Relaxed structures: amorphous SiO2/HfO2 with an oxide layer of 75% B and 25% Mg

Each slab has the added oxide between SiO2 below and HfO2 above. Learned potentials melted, quenched and relaxed it. DFT then relaxed only its middle, for up to 12 steps.

A slab (B6Hf24Mg2O107Si24), relaxed in r2SCAN:
163
Lattice="10.5 0 0 0 10.5 0 0 0 29" pbc="T T F"
O 7.549 8.555 5.494
O 10.416 8.448 5.631
O 9.002 6.321 5.676
O 5.518 10.246 5.839
O 6.22 2.295 6.026
Si 8.935 7.883 6.035
O 3.552 1.296 6.136
O 8.865 1.651 6.219
O 2.268 9.375 6.247
O 2.024 6.709 6.288
O 0.997 1.225 6.364
O 0.493 4.634 6.434
Si 5.123 1.172 6.516
O 8.237 4.099 6.485
Si 1.264 8.144 6.535
Si 6.49 9.203 6.573
Si 7.66 2.62 6.738
Si 9.44 5.14 6.704
Si 2.34 0.419 6.77
Si 10.136 1.412 7.189
Si 1.809 5.321 7.154
O 5.609 8.139 7.429
O 3.163 4.462 7.457
O 8.773 8.165 7.644
O 7.305 10.165 7.621
O 9.89 0.076 8.067
O 0.75 8.021 8.084
O 5.156 1.197 8.154
O 10.246 2.674 8.218
O 9.471 5.821 8.181
O 7.465 2.416 8.342
Si 8.641 9.618 8.346
O 2.434 0.303 8.38
O 1.423 5.681 8.707
Si 4.047 4.688 8.849
O 5.323 3.706 8.854
O 4.529 6.225 8.86
Si 0.167 6.698 8.88
Si 5.025 7.752 8.905
Si 6.013 2.256 9.051
O 3.753 8.69 9.321
Si 2.847 9.94 9.713
Si 10.148 2.649 9.868
O 6.208 7.87 9.948
O 8.383 9.44 9.902
O 0.772 3.719 10.256
O 3.281 4.622 10.267
O 1.388 9.552 10.29
O 10.446 7.029 10.443
O 10.284 1.17 10.573
O 6.188 1.818 10.588
O 8.872 3.36 10.598
Si 7.308 8.615 10.812
O 3.62 0.077 11.032
O 2.695 2.299 11.017
Si 2.157 3.8 11.022
Si 0.463 10.372 11.324
O 8.159 7.485 11.555
Si 9.748 7.635 11.778
O 6.692 9.678 11.791
O 10.072 9.213 12.024
Si 2.859 1.101 12.065
Si 6.275 2.001 12.202
Si 8.77 3.551 12.205
O 1.423 0.482 12.489
O 1.877 4.312 12.538
O 5.212 3.16 12.628
O 8.156 4.973 12.646
O 7.765 2.392 12.705
B 5.773 9.919 12.785
O 5.824 0.767 13.136
O 10.175 3.366 13.059
O 9.992 6.757 13.137
O 3.428 1.768 13.43
B 0.939 3.908 13.445
O 4.963 9.06 13.355
B 4.242 2.877 13.56
Si 8.693 5.987 13.806
O 7.608 7.103 14.271
O 4.132 3.691 14.637
O 1.153 3.964 14.774
O 9.048 5.091 15.113
Mg 4.518 8.967 15.145
B 6.688 7.065 15.272
O 9.805 1.436 15.68
Hf 9.968 3.449 15.744
O 6.242 5.823 15.734
O 6.259 8.259 15.837
O 2.839 8.988 15.969
Hf 4.615 4.643 16.226
B 9.601 0.459 16.564
O 8.351 0.266 17.203
O 3.659 6.22 17.15
O 0.068 10.197 17.216
O 8.401 3.399 17.287
O 5.792 3.493 17.44
Mg 7.48 5.52 17.45
O 8.594 7.378 17.362
O 3.24 3.728 17.506
O 0.423 3.908 17.452
Hf 1.831 8.958 17.522
O 5.813 0.132 17.628
O 0.931 7.071 17.691
Hf 7.049 8.693 17.799
Hf 7.081 1.874 17.934
Hf 1.947 5.274 17.999
O 6.189 6.958 18.073
O 2.507 0.359 18.2
O 3.425 8.633 18.811
Hf 9.772 7.149 18.984
B 2.14 1.36 19.056
Hf 9.637 3.731 19.071
O 8.614 5.387 19.084
Hf 4.557 6.912 19.128
Hf 4.457 10.47 19.128
Hf 4.476 3.611 19.194
Hf 9.69 10.482 19.176
O 8.63 1.822 19.295
O 8.491 8.927 19.309
O 0.838 1.632 19.454
O 3.21 5.327 19.547
O 0.559 8.924 19.546
O 3.256 1.904 19.634
O 5.838 1.874 19.553
O 0.575 5.272 19.592
O 5.791 8.911 19.591
O 5.732 5.143 19.65
O 4.673 0.065 21.246
O 9.924 0.064 21.238
O 4.668 3.568 21.248
O 9.92 3.572 21.238
O 4.67 7.065 21.247
O 9.921 7.064 21.238
O 1.951 0.06 21.437
O 7.198 0.063 21.439
O 1.948 3.56 21.44
O 7.195 3.564 21.443
O 1.948 7.06 21.442
O 7.197 7.063 21.443
Hf 0.838 1.809 21.722
Hf 6.085 1.812 21.731
Hf 0.835 5.31 21.725
Hf 6.083 5.314 21.733
Hf 0.838 8.809 21.722
Hf 6.086 8.813 21.731
Hf 3.421 0.059 22.829
Hf 8.674 0.061 22.823
Hf 3.419 3.559 22.832
Hf 8.673 3.563 22.825
Hf 3.42 7.059 22.832
Hf 8.674 7.061 22.826
O 4.716 1.813 23.203
O 9.968 1.815 23.192
O 4.714 5.314 23.206
O 9.967 5.315 23.199
O 4.716 8.812 23.203
O 9.968 8.811 23.194
O 2.274 1.808 23.253
O 7.529 1.812 23.253
O 2.273 5.308 23.255
O 7.526 5.313 23.256
O 2.274 8.811 23.253
O 7.528 8.814 23.254

A slab (B6Hf24Mg2O107Si24), relaxed in r2SCAN:
163
Lattice="10.5 0 0 0 10.5 0 0 0 28" pbc="T T F"
O 5.884 4.93 5.03
O 6.747 2.186 5.116
O 7.482 9.965 5.182
O 4.007 6.961 5.314
O 6.456 7.503 5.328
O 4.28 2.982 5.479
O 2.08 8.963 5.522
O 2.395 1.121 5.598
Si 5.82 3.424 5.686
O 1.711 3.65 5.682
O 1.597 6.34 5.652
Si 5.43 6.338 5.757
Si 7.099 0.85 5.982
Si 2.645 7.499 6.004
O 8.898 7.745 6.04
Si 7.484 8.54 5.994
Si 2.865 2.581 6.119
O 9.919 5.189 6.101
Si 1.023 4.974 6.293
Si 1.762 10.338 6.353
O 0.201 0.15 6.682
O 5.765 0.5 6.882
Si 9.241 6.435 6.931
O 8.332 1.097 7.002
O 6.34 3.605 7.226
O 5.428 6.012 7.372
O 7.07 8.876 7.542
O 7.943 5.783 7.622
O 2.886 7.628 7.608
O 3.097 2.569 7.718
Si 9.657 0.679 7.812
O 2.472 10.2 7.796
O 1.308 4.886 7.895
Si 6.574 5.019 8.009
O 10.321 6.966 8.052
Si 6.027 9.979 8.133
Si 3.154 8.936 8.53
O 10.076 2.051 8.607
O 4.735 9.194 8.66
Si 0.668 5.91 8.939
O 9.335 9.995 8.859
Si 3.452 2.816 9.276
O 6.737 10.477 9.457
O 6.445 5.126 9.63
O 4.129 4.226 9.691
O 1.994 2.887 9.912
O 1.836 6.393 9.867
O 10.107 5.301 9.953
O 4.328 1.679 10.143
O 2.64 8.783 10.052
Si 8.186 10.03 10.053
Si 9.594 1.962 10.272
O 4.336 6.78 10.349
Si 5.047 5.329 10.442
Si 2.839 7.306 10.69
O 8.462 0.956 10.768
O 8.281 8.737 10.94
O 9.108 3.344 10.975
O 0.352 1.411 11.152
Si 1.533 2.457 11.377
Si 10.067 4.578 11.391
Si 4.262 1.408 11.764
Mg 9.349 7.618 11.934
O 0.954 3.869 11.985
O 2.696 1.664 12.138
O 5.25 5.179 12.063
O 2.3 7.203 12.174
O 4.767 0.007 12.418
O 9.603 5.722 12.413
O 5.074 2.497 12.694
B 4.65 5.615 13.221
O 4.196 6.857 13.521
B 2.755 7.078 13.511
O 10.474 8.105 13.451
B 5.173 10.393 13.752
O 6.49 0.076 14.093
Mg 0.007 6.143 14.139
B 0.929 8.757 14.077
Si 4.619 2.955 14.173
O 4.424 4.621 14.2
O 2.031 6.056 14.244
O 2.272 8.376 14.204
O 8.036 2.277 14.544
O 3.072 2.583 14.498
O 0.334 4.093 14.633
O 4.261 10.155 14.739
O 8.952 10.319 14.779
O 0.803 9.927 14.891
Si 7.618 0.78 15
Hf 2.22 4.248 15.039
B 10.178 0.254 15.126
O 8.637 5.668 15.052
O 5.523 2.489 15.399
Hf 9.037 3.712 15.452
O 10.371 1.461 15.731
B 8.742 6.725 15.935
Hf 2.844 9.538 15.915
O 10.025 7.216 16.094
O 7.689 7.25 16.6
O 7.358 0.806 16.66
O 2.1 0.579 17.015
O 2.228 3.68 16.971
O 7.715 3.856 17.047
O 2.013 7.777 16.986
O 10.175 3.884 17.159
Hf 6.029 2.719 17.328
Hf 0.709 2.166 17.432
O 4.932 4.321 17.642
O 4.014 9.455 17.607
O 4.956 7.057 17.795
Hf 0.105 7.727 17.977
O 9.603 9.395 18.075
Hf 6.772 7.315 18.303
O 4.41 1.935 18.357
Hf 8.242 0.356 18.486
O 9.628 1.87 18.587
Hf 3.362 3.853 18.62
O 9.687 6.062 18.57
Hf 3.255 7.534 18.553
Hf 3.216 0.406 18.703
Hf 8.84 4.252 18.701
O 7.087 2.096 19.028
O 2.468 5.701 19.003
O 7.023 9.219 19.016
O 1.965 2.168 19.08
O 7.191 5.533 19.089
O 1.947 9.119 19.121
O 0.239 0.422 20.657
O 5.49 0.42 20.659
O 0.235 3.91 20.667
O 5.486 3.909 20.661
O 0.237 7.408 20.657
O 5.488 7.41 20.655
O 2.763 0.413 20.848
O 2.759 7.406 20.846
O 8.013 0.416 20.855
O 2.76 3.909 20.861
O 8.011 3.913 20.864
O 8.011 7.414 20.852
Hf 1.643 2.16 21.147
Hf 6.895 2.164 21.149
Hf 1.643 5.657 21.146
Hf 6.895 5.662 21.144
Hf 1.648 9.16 21.134
Hf 6.898 9.164 21.142
Hf 4.229 0.409 22.239
Hf 9.483 0.414 22.242
Hf 4.231 3.908 22.244
Hf 4.228 7.407 22.234
Hf 9.479 7.413 22.239
Hf 9.479 3.912 22.25
O 0.271 2.159 22.621
O 5.519 2.162 22.618
O 0.27 5.664 22.618
O 5.519 5.661 22.611
O 0.271 9.164 22.602
O 5.519 9.161 22.606
O 3.08 2.155 22.673
O 8.332 2.162 22.678
O 3.081 5.662 22.67
O 8.33 5.668 22.672
O 3.08 9.157 22.659
O 8.332 9.163 22.67

A slab (B6Hf24Mg2O107Si24), relaxed in r2SCAN:
163
Lattice="10.5 0 0 0 10.5 0 0 0 29" pbc="T T F"
O 0.84 8.941 5.427
O 9.098 7.178 5.669
O 5.346 7.885 5.746
O 3.725 9.862 5.69
O 8.989 4.465 5.931
O 6.382 10.398 5.88
O 1.665 0.791 5.993
O 8.192 1.866 6.086
O 4.191 5.452 6.122
O 6.791 5.821 6.146
Si 2.143 9.735 6.131
O 2.261 3.598 6.158
Si 9.937 8.491 6.206
Si 5.168 9.394 6.313
O 8.937 9.77 6.295
Si 8.383 5.905 6.416
Si 5.375 6.476 6.544
Si 7.77 0.373 6.594
Si 1.586 2.216 6.756
Si 9.028 3.075 6.783
Si 2.922 4.879 6.95
O 0.037 2.566 6.962
O 1.899 6.135 7.189
O 2.336 8.826 7.492
O 10.449 7.977 7.66
O 5.347 9.317 7.942
O 8.534 5.994 8.041
Si 1.474 7.513 7.968
O 2.355 1.893 8.142
O 5.153 6.781 8.141
O 7.542 0.557 8.19
O 8.458 3.424 8.281
O 3.437 4.273 8.38
Si 5.214 8.133 9.057
Si 2.932 2.97 9.195
Si 8.52 4.809 9.151
Si 8.034 1.569 9.323
O 1.396 7.18 9.528
O 9.414 1.094 9.869
O 3.821 8.442 9.865
O 4.288 2.445 9.997
O 7.161 5.013 9.976
O 9.789 4.697 10.091
O 6.892 2.214 10.153
O 6.348 8.127 10.202
O 1.874 3.26 10.329
O 0.011 9.214 10.577
Si 0.695 7.769 10.884
Si 5.52 2.475 11.05
Si 10.052 0.187 11.163
O 0.828 1.13 11.476
O 10.252 6.639 11.545
Si 3.457 8.459 11.473
Si 7.01 4.973 11.619
Si 1.361 2.636 11.744
O 5.793 3.903 11.798
Si 9.921 5.028 11.773
Si 6.06 7.798 11.798
O 1.966 8.048 11.841
O 5.555 1.262 12.087
O 6.903 6.501 12.146
O 4.521 7.383 12.063
O 8.938 0.035 12.236
O 0.366 3.808 12.22
O 8.426 4.544 12.227
O 3.821 9.877 12.157
O 6.329 9.198 12.637
O 2.471 2.574 12.926
Si 5.142 10.432 12.922
Mg 8.18 9.488 13.592
O 10.277 5.66 13.917
B 1.789 2.624 14.17
O 0.78 1.811 14.442
O 5.108 0.207 14.471
O 5.613 5.679 14.489
O 8.621 7.812 14.47
Si 9.06 6.283 14.791
O 7.858 5.227 14.87
O 2.156 3.684 14.999
O 3.355 5.536 15.09
B 4.547 6.296 15.116
B 3.436 4.133 15.328
O 1.427 7.734 15.304
O 7.853 10.237 15.341
B 6.614 5.391 15.393
Hf 1.178 5.764 15.546
O 0.22 9.855 15.635
O 4.655 7.412 15.79
O 4.392 3.464 15.905
B 1.334 8.966 15.933
Hf 6.147 0.21 16.226
Hf 0.051 1.486 16.308
O 10.279 3.637 16.257
O 9.796 6.484 16.255
Hf 9.052 8.819 16.457
O 6.345 5.299 16.723
O 2.2 9.38 16.866
O 1.586 1.682 17.28
O 6.347 1.858 17.328
B 9.576 3.646 17.439
O 7.632 7.72 17.375
O 5.596 9.364 17.419
O 1.563 5.567 17.464
Hf 5.417 7.229 17.7
O 9.182 2.307 17.785
Hf 5.332 3.736 17.813
O 10.474 8.397 17.859
O 8.481 10.264 17.902
O 9.278 4.653 18.249
O 4.505 5.515 18.409
Hf 10.164 6.442 18.483
O 3.663 3.233 18.727
O 3.736 7.947 18.686
Hf 2.001 9.005 18.817
Hf 7.6 1.708 19.03
O 3.447 0.134 19.071
Hf 2.297 1.737 19.166
Hf 2.622 5.184 19.186
Hf 7.901 8.705 19.236
O 6.528 3.347 19.417
Mg 4.89 9.433 19.376
O 0.991 0.164 19.644
O 1.344 6.956 19.601
O 6.218 7.656 19.566
O 6.577 0.073 19.677
O 1.347 3.686 19.656
O 9.04 7.243 19.796
O 2.454 1.911 21.29
O 7.703 1.922 21.282
O 2.456 5.417 21.289
O 7.706 5.408 21.282
O 2.453 8.913 21.29
O 7.701 8.91 21.281
O 5.177 1.915 21.477
O 10.429 1.916 21.476
O 5.179 5.414 21.475
O 10.432 5.416 21.481
O 5.175 8.915 21.477
O 10.426 8.915 21.476
Hf 1.046 0.165 21.772
Hf 6.292 0.165 21.765
Hf 1.049 3.665 21.773
Hf 6.3 3.665 21.767
Hf 1.048 7.166 21.774
Hf 6.295 7.165 21.764
Hf 3.714 1.913 22.872
Hf 8.961 1.914 22.866
Hf 3.716 5.413 22.87
Hf 8.961 5.412 22.868
Hf 3.711 8.913 22.873
Hf 8.959 8.913 22.865
O 2.42 0.163 23.244
O 7.669 0.166 23.23
O 2.425 3.666 23.242
O 7.672 3.667 23.243
O 2.422 7.166 23.246
O 7.67 7.162 23.234
O 4.862 0.165 23.297
O 10.109 0.164 23.294
O 4.867 3.664 23.295
O 10.114 3.663 23.296
O 4.865 7.163 23.294
O 10.111 7.166 23.297

A slab (B6Hf24Mg2O107Si24), relaxed in r2SCAN:
163
Lattice="10.5 0 0 0 10.5 0 0 0 29" pbc="T T F"
O 9.739 0.756 5.437
O 1.187 9.284 5.567
O 8.251 6.157 5.848
O 9.006 8.667 5.765
O 8.738 3.546 5.864
Si 10.173 9.781 6.023
O 2.245 6.961 6.224
O 3.973 8.956 6.166
O 6.047 0.08 6.282
Si 9.345 2.083 6.348
O 5.645 2.652 6.373
O 3.972 4.904 6.373
O 6.487 8.022 6.435
Si 2.411 8.58 6.439
Si 8.047 7.609 6.562
Si 8.325 4.835 6.786
Si 5.438 9.182 6.841
O 3.032 2.526 6.891
O 0.265 2.458 7.014
Si 4.377 3.445 7.005
Si 6.451 1.424 7.086
O 8.058 1.578 7.208
Si 2.793 5.747 7.152
Si 1.647 2.975 7.646
O 1.712 4.614 7.624
O 6.914 4.845 7.632
O 10.213 9.863 7.644
O 9.506 5.06 7.898
O 2.159 9.079 7.974
O 8.411 7.379 8.171
O 3.34 6.514 8.465
O 5.422 9.258 8.485
O 5.941 1.275 8.618
O 4.755 3.789 8.565
O 0.404 7.352 8.568
Si 0.667 8.96 8.588
Si 9.608 6.411 8.796
Si 6.05 4.673 9.013
O 1.731 2.239 9.075
Si 6.085 10.365 9.514
O 7.173 3.947 9.916
O 5.346 5.896 9.878
O 9.616 2.566 10.012
Si 3.828 6.517 10.01
O 0.601 9.448 10.076
O 7.513 9.734 10.149
O 9.448 5.865 10.27
Si 0.704 2.453 10.384
O 5.249 0.329 10.834
Si 8.242 3.104 10.812
O 2.619 5.755 10.846
O 3.845 7.953 10.821
O 7.375 1.764 11.213
O 1.062 3.791 11.25
B 9.653 6.688 11.336
O 1.054 1.212 11.371
O 8.832 7.734 11.494
Si 8.29 9.265 11.541
Si 0.71 10.145 11.509
Si 5.881 1.52 11.771
O 4.991 2.857 11.774
Si 1.412 5.246 11.773
O 9.653 10.063 12.025
O 8.662 3.881 12.1
O 0.27 6.386 12.076
Si 3.38 8.537 12.288
O 1.958 9.369 12.255
O 4.408 4.938 12.641
O 7.211 9.239 12.74
B 4.398 3.551 12.792
O 4.543 9.368 13.023
O 5.989 0.98 13.303
O 3.244 7.281 13.311
O 1.921 5.156 13.432
Si 5.975 9.884 13.55
Si 3.537 5.771 13.726
O 3.799 2.985 13.86
Mg 8.498 4.311 13.858
O 7.47 5.992 14.082
O 10.37 4.453 14.459
B 0.966 5.183 14.601
O 6.126 9.541 15.131
O 3.967 5.404 15.191
B 7.527 6.449 15.238
O 8.179 3.347 15.552
O 1.375 5.817 15.703
Hf 3.766 3.459 15.814
O 1.789 2.423 15.976
Mg 10.274 3.182 15.971
O 5.764 3.266 15.951
B 6.973 9.701 16.201
O 8.221 10.174 16.194
B 7.048 3.525 16.294
O 7.683 6.801 16.445
Hf 1.771 1.061 17.46
O 10.236 1.909 17.479
O 3.784 2.078 17.466
O 6.377 9.456 17.465
O 7.26 4.174 17.559
O 10.331 4.45 17.618
O 3.147 4.565 17.552
O 0.23 9.994 17.687
O 3.35 10.082 17.716
O 6.954 1.525 17.842
Hf 1.489 5.733 17.754
Hf 8.828 0.549 17.937
Hf 8.635 5.744 18.025
O 10.235 6.983 17.976
Hf 5.131 0.686 18.101
O 1.997 7.433 18.697
O 1.735 2.129 19.134
O 4.972 7.441 19.068
Hf 0.115 8.633 19.122
Hf 3.555 3.448 19.217
Hf 3.421 8.685 19.225
Hf 6.91 3.092 19.303
Hf 10.398 3.159 19.258
O 7.972 7.023 19.276
Hf 6.632 8.387 19.253
O 8.736 1.988 19.531
O 8.723 9.668 19.463
O 5.124 2.033 19.569
O 1.597 4.661 19.648
O 5.228 4.495 19.709
O 8.695 4.527 19.702
O 5.176 9.943 19.725
O 1.681 9.753 19.803
O 3.431 8.676 21.349
O 3.421 3.425 21.356
O 6.909 3.422 21.359
O 10.396 3.424 21.353
O 6.921 8.674 21.354
O 10.411 8.675 21.351
O 3.417 0.704 21.542
O 10.412 0.702 21.544
O 6.915 0.704 21.551
O 3.419 5.951 21.552
O 6.915 5.953 21.557
O 10.413 5.95 21.551
Hf 1.664 4.844 21.836
Hf 5.167 4.838 21.845
Hf 8.661 4.838 21.842
Hf 1.665 10.093 21.829
Hf 5.167 10.089 21.833
Hf 8.663 10.088 21.835
Hf 3.413 2.174 22.937
Hf 6.911 2.175 22.944
Hf 10.408 2.176 22.936
Hf 3.422 7.429 22.937
Hf 6.92 7.429 22.944
Hf 10.417 7.427 22.937
O 1.656 3.474 23.303
O 5.161 3.472 23.322
O 8.655 3.472 23.32
O 1.672 8.727 23.3
O 5.172 8.726 23.312
O 8.668 8.725 23.314
O 1.662 1.034 23.354
O 5.159 1.029 23.36
O 8.664 1.029 23.362
O 1.668 6.287 23.36
O 5.166 6.284 23.368
O 8.67 6.282 23.366

A slab (B6Hf24Mg2O107Si24), relaxed in r2SCAN:
163
Lattice="10.5 0 0 0 10.5 0 0 0 28" pbc="T T F"
O 8.508 2.124 5.115
O 8 7.351 5.126
O 0.157 7.94 5.082
O 2.84 7.321 5.165
O 0.565 1.267 5.269
O 5.411 6.386 5.33
O 2.162 9.77 5.279
O 5.884 2.443 5.354
O 3.276 1.653 5.486
O 7.429 4.682 5.483
O 9.048 9.944 5.481
Si 9.534 1 5.748
Si 1.643 8.293 5.662
Si 9.2 8.319 5.732
Si 7.337 3.072 5.788
Si 6.974 6.236 5.801
Si 1.981 0.748 5.895
Si 3.934 6.487 6.024
O 3.195 5.057 6.249
Si 4.66 1.943 6.304
O 4.979 0.571 7.12
O 9.196 7.953 7.335
O 1.437 8.235 7.259
O 9.583 1.3 7.351
O 7.467 2.858 7.396
O 4.41 3.12 7.393
O 7.012 6.582 7.403
O 1.915 0.639 7.54
Si 3.121 4.091 7.537
O 4.149 7.168 7.466
O 1.792 3.168 7.669
O 7.395 0.229 7.966
Si 8.22 1.629 8.155
Si 5.835 0.018 8.373
Si 8.152 7.243 8.363
O 5.747 8.909 8.426
Si 0.372 7.561 8.494
Si 1.863 1.843 8.632
O 9.58 6.395 8.801
Si 4.718 7.751 8.829
O 3.265 4.934 8.897
O 10.436 8.852 9.398
O 1.472 6.912 9.499
O 3.137 2.055 9.608
O 0.649 1.502 9.698
O 8.322 2.018 9.661
O 5.282 6.447 9.658
O 7.962 8.208 9.69
O 3.579 8.465 9.711
O 5.523 0.655 9.811
Si 4.114 5.428 10.193
Si 2.455 7.637 10.558
Si 9.316 8.725 10.557
O 4.524 4.027 10.894
Si 3.542 2.742 11.02
Si 10.435 1.104 11.094
O 9.509 10.269 11.149
Si 8.035 2.463 11.176
O 7.495 3.968 11.178
O 3.209 6.326 11.205
Si 5.585 0.739 11.427
O 1.871 8.703 11.601
O 9.541 2.293 11.742
O 6.98 1.434 11.846
O 2.205 3.187 11.81
O 9.462 7.75 11.841
O 4.325 1.644 11.905
O 5.386 9.818 12.124
O 1.099 1.123 12.335
B 7.403 4.555 12.424
O 6.658 5.678 12.478
B 1.371 2.603 12.702
O 5.519 7.525 13.151
Hf 1.71 9.723 13.306
O 8.064 3.965 13.45
B 5.991 6.297 13.497
Si 9.552 7.701 13.497
Si 5.058 8.993 13.476
O 0.885 3.201 13.769
O 3.48 8.993 13.923
O 0.354 8.569 13.97
O 9.675 6.181 14.082
O 8.295 8.56 14.058
Hf 9.513 4.273 14.741
O 5.777 5.765 14.707
O 5.646 9.738 14.791
O 2.158 0.449 14.886
O 9.793 2.149 15.295
Mg 1.254 2.075 15.438
O 7.704 1.043 15.564
Hf 7.572 9.374 15.687
O 4.642 1.501 15.932
Hf 3.717 10.108 15.95
B 8.801 1.734 16.073
O 8.055 4.423 16.215
B 4.139 2.729 16.318
O 2.811 3.026 16.361
O 0.329 4.269 16.487
O 7.362 7.505 16.468
Hf 6.463 5.769 16.574
O 5.205 3.524 16.768
O 4.65 8.389 16.779
O 2.079 8.786 16.759
O 8.987 9.327 17.023
Hf 6.527 1.898 17.136
B 0.484 5.393 17.289
O 8.584 2.155 17.366
Hf 3.159 7.115 17.446
O 6.308 0.015 17.529
O 1.764 5.654 17.681
O 4.717 5.907 17.667
O 1.196 1.183 17.809
O 9.859 5.987 17.778
O 3.597 0.025 17.981
Hf 1.73 3.085 18.213
Hf 8.709 7.762 18.224
Hf 8.644 4.132 18.359
O 7.425 5.734 18.414
Hf 1.581 9.815 18.46
Hf 5.192 9.284 18.588
Mg 5.05 4.265 18.749
O 6.814 3.084 18.844
O 3.472 3.106 19.037
O 10.422 3.393 19.036
O 6.923 8.343 19.04
O 0.043 8.483 18.978
O 3.321 8.203 19.059
O 1.681 4.405 20.667
O 5.178 4.412 20.664
O 8.679 4.406 20.662
O 1.681 9.653 20.666
O 5.179 9.661 20.663
O 8.676 9.657 20.663
O 1.678 1.876 20.859
O 5.178 1.884 20.857
O 8.679 1.879 20.859
O 1.678 7.126 20.86
O 5.178 7.134 20.863
O 8.679 7.129 20.853
Hf 3.428 2.997 21.148
Hf 6.929 2.997 21.145
Hf 10.43 2.993 21.148
Hf 6.929 8.247 21.146
Hf 10.429 8.242 21.145
Hf 3.427 8.245 21.15
Hf 5.178 0.411 22.247
Hf 8.677 0.408 22.248
Hf 8.678 5.659 22.246
Hf 1.678 0.407 22.25
Hf 1.678 5.657 22.252
Hf 5.178 5.66 22.251
O 3.429 4.364 22.623
O 6.929 4.365 22.619
O 10.428 4.363 22.619
O 3.43 9.614 22.623
O 6.929 9.615 22.621
O 10.427 9.613 22.617
O 3.428 1.556 22.674
O 6.927 1.558 22.672
O 10.428 1.554 22.677
O 3.426 6.806 22.678
O 6.931 6.808 22.673
O 10.426 6.805 22.674

A slab (B6Hf24Mg2O107Si24), relaxed in r2SCAN:
163
Lattice="10.5 0 0 0 10.5 0 0 0 29" pbc="T T F"
O 2.934 7.616 5.307
O 2.021 5.082 5.46
O 2.283 10.496 5.675
O 10.009 3.853 5.826
O 4.697 5.555 5.865
Si 3.159 6.142 5.991
O 1.854 2.555 6.08
O 7.084 4.106 6.081
Si 2.674 8.983 6.189
Si 1.091 3.98 6.259
O 6.705 0.15 6.439
O 4.266 1.364 6.646
O 9.384 10.019 6.635
Si 2.622 1.268 6.659
Si 8.585 3.684 6.672
Si 6.032 5.204 6.755
O 4.204 9.258 6.766
Si 5.177 0.056 7.046
O 8.49 2.088 7.016
O 6.965 6.523 7.008
O 1.292 8.655 7.02
Si 8.154 0.487 7.167
O 9.471 7.399 7.239
Si 10.236 8.835 7.431
O 2.877 6.383 7.578
O 1.141 4.42 7.825
O 8.774 4.814 7.852
Si 8.352 6.4 7.871
O 2.164 1.002 8.218
O 5.543 4.683 8.229
Si 2.068 5.465 8.641
O 5.476 10.496 8.608
O 8.065 0.122 8.745
O 10.206 9.215 9.012
O 3.182 4.489 9.391
O 8.012 6.661 9.414
O 5.259 2.61 9.53
Si 4.786 4.149 9.508
O 1.088 6.22 9.644
Si 2.361 0.428 9.717
O 2.278 9.288 9.809
Si 5.27 1.031 9.909
Si 8.95 9.907 9.88
O 3.75 0.817 10.381
O 3.805 7.083 10.402
O 1.27 1.192 10.592
O 7.997 8.867 10.688
O 5.356 5.01 10.774
Si 8.241 7.281 10.872
Si 2.855 8.296 10.936
O 9.392 0.457 11.031
O 6.217 0.836 11.206
Si 0.649 6.406 11.178
O 9.79 7.179 11.277
Si 4.358 6.032 11.541
Si 0.191 1.087 11.761
O 1.72 7.46 11.797
O 0.504 4.918 11.932
O 8.661 4.156 12.013
O 3.751 9.155 11.952
B 9.979 3.887 12.053
O 7.473 6.524 12.05
O 10.461 2.621 12.274
O 3.368 5.151 12.407
O 4.958 6.997 12.796
O 0.74 0.074 12.906
Si 7.863 5.248 13.029
Hf 6.138 0.826 13.2
Si 4.546 8.54 13.23
Mg 1.816 4.878 13.534
O 5.812 9.456 13.535
O 4.59 1.825 13.847
O 6.565 4.715 13.771
O 9.156 5.637 13.942
B 0.39 9.714 13.926
Mg 4.712 5.274 14.105
O 1.109 8.645 14.345
O 7.667 1.022 14.423
O 3.472 8.575 14.413
B 2.269 7.93 14.47
O 9.703 9.878 14.573
O 3.174 3.988 14.702
O 2.241 6.586 14.696
Si 3.671 2.472 15.022
O 0.546 4.742 15.123
B 9.77 5.301 15.145
O 2.324 1.656 15.345
Si 8.845 0.465 15.386
O 9.759 1.69 15.961
O 4.523 5.543 16.102
O 4.752 2.671 16.316
O 9.105 5.572 16.268
Hf 2.234 5.319 16.41
O 5.095 7.899 16.487
O 5.122 10.253 16.762
O 8.344 10.286 16.813
Hf 1.151 1.859 16.956
B 4.63 6.698 17.049
Hf 5.839 4.257 17.263
B 5.317 9.007 17.257
O 7.715 3.608 17.423
O 2.26 3.546 17.472
O 3.226 6.799 17.571
O 2.639 0.633 17.783
O 0.849 5.881 17.799
Hf 4.754 1.282 17.94
Hf 8.593 1.808 18.011
O 10.288 3.285 18.013
O 5.646 6.138 18.025
O 0 0.44 18.142
Hf 9.198 5.162 18.204
O 8.394 7.198 18.34
Hf 9.146 9.064 18.347
O 6.722 1.109 18.626
O 5.73 8.864 18.581
O 5.261 3.433 18.881
O 0.498 8.557 18.966
Hf 1.936 7.065 19.223
Hf 1.308 3.863 19.439
Hf 1.637 10.386 19.366
Hf 6.563 7.277 19.504
O 7.725 4.945 19.749
O 2.762 5.275 19.743
O 3.028 8.714 19.739
O 4.406 1.034 19.842
O 9.115 1.895 19.825
O 1.799 1.932 19.86
O 8.016 9.36 19.879
O 10.324 5.213 19.993
Hf 6.263 0.186 20.634
Hf 6.196 3.97 20.739
O 5.325 5.969 20.725
O 7.747 7.11 21.148
O 6.877 2.177 21.228
O 5.692 8.608 21.33
O 2.165 10.417 21.329
O 1.801 3.773 21.454
O 2.019 7.032 21.469
O 10.176 10.392 21.452
Hf 3.377 1.781 21.591
Hf 8.982 1.638 21.743
O 4.425 3.599 21.743
Hf 9.016 5.46 21.708
O 10.062 7.251 21.706
Hf 3.319 5.393 21.768
Hf 3.608 8.817 21.777
O 9.671 3.556 21.948
O 4.604 0.241 22.015
O 7.675 0.054 22.111
Hf 8.678 8.76 22.114
O 7.106 4.973 22.488
Hf 6.233 6.837 22.567
O 4.238 6.984 22.829
Hf 0.984 10.49 23.041
Hf 0.808 3.605 23.148
Hf 0.922 7.143 23.167
O 2.196 1.822 23.254
O 10.192 1.64 23.436
O 2.277 8.869 23.407
O 2.188 5.248 23.477
O 10.212 5.431 23.488
O 7.508 7.964 23.519
O 10.25 8.901 23.592
